Relaxed crystal structures

SrBi6O4(PO4)4 (P-1), relaxed in r2SCAN:
{"group": "P-1", "cell": {"a": 6.979, "b": 7.625, "c": 9.215, "alpha": 107.25, "beta": 93.22, "gamma": 112.18}, "sites": [["Sr", "1a", 0, 0, 0], ["Bi", "2i", 0.1941, 0.6954, 0.6731], ["Bi", "2i", 0.3322, 0.1262, 0.5102], ["Bi", "2i", 0.4352, 0.7892, 0.0837], ["P", "2i", 0.0475, 0.2684, 0.7581], ["P", "2i", 0.3456, 0.3982, 0.2576], ["O", "2i", 0.0477, 0.7891, 0.4142], ["O", "2i", 0.1228, 0.8269, 0.1556], ["O", "2i", 0.1288, 0.261, 0.2782], ["O", "2i", 0.1493, 0.5005, 0.8333], ["O", "2i", 0.2123, 0.1779, 0.76], ["O", "2i", 0.3226, 0.9057, 0.9011], ["O", "2i", 0.353, 0.3261, 0.0844], ["O", "2i", 0.3737, 0.6196, 0.314], ["O", "2i", 0.4449, 0.9702, 0.6343], ["O", "2i", 0.4805, 0.6218, 0.6457]]}

NaBiSiO5 (C2/c), relaxed in r2SCAN:
{"group": "C2/c", "cell": {"a": 6.854, "b": 8.88, "c": 7.419, "beta": 115.35}, "sites": [["Na", "4e", 0, 0.156, 0.25], ["Bi", "4b", 0.5, 0, 0.5], ["Si", "4e", 0, 0.1844, 0.75], ["O", "4e", 0.5, 0.0952, 0.75], ["O", "8f", 0.1777, 0.0709, 0.911], ["O", "8f", 0.3878, 0.2104, 0.3617]]}
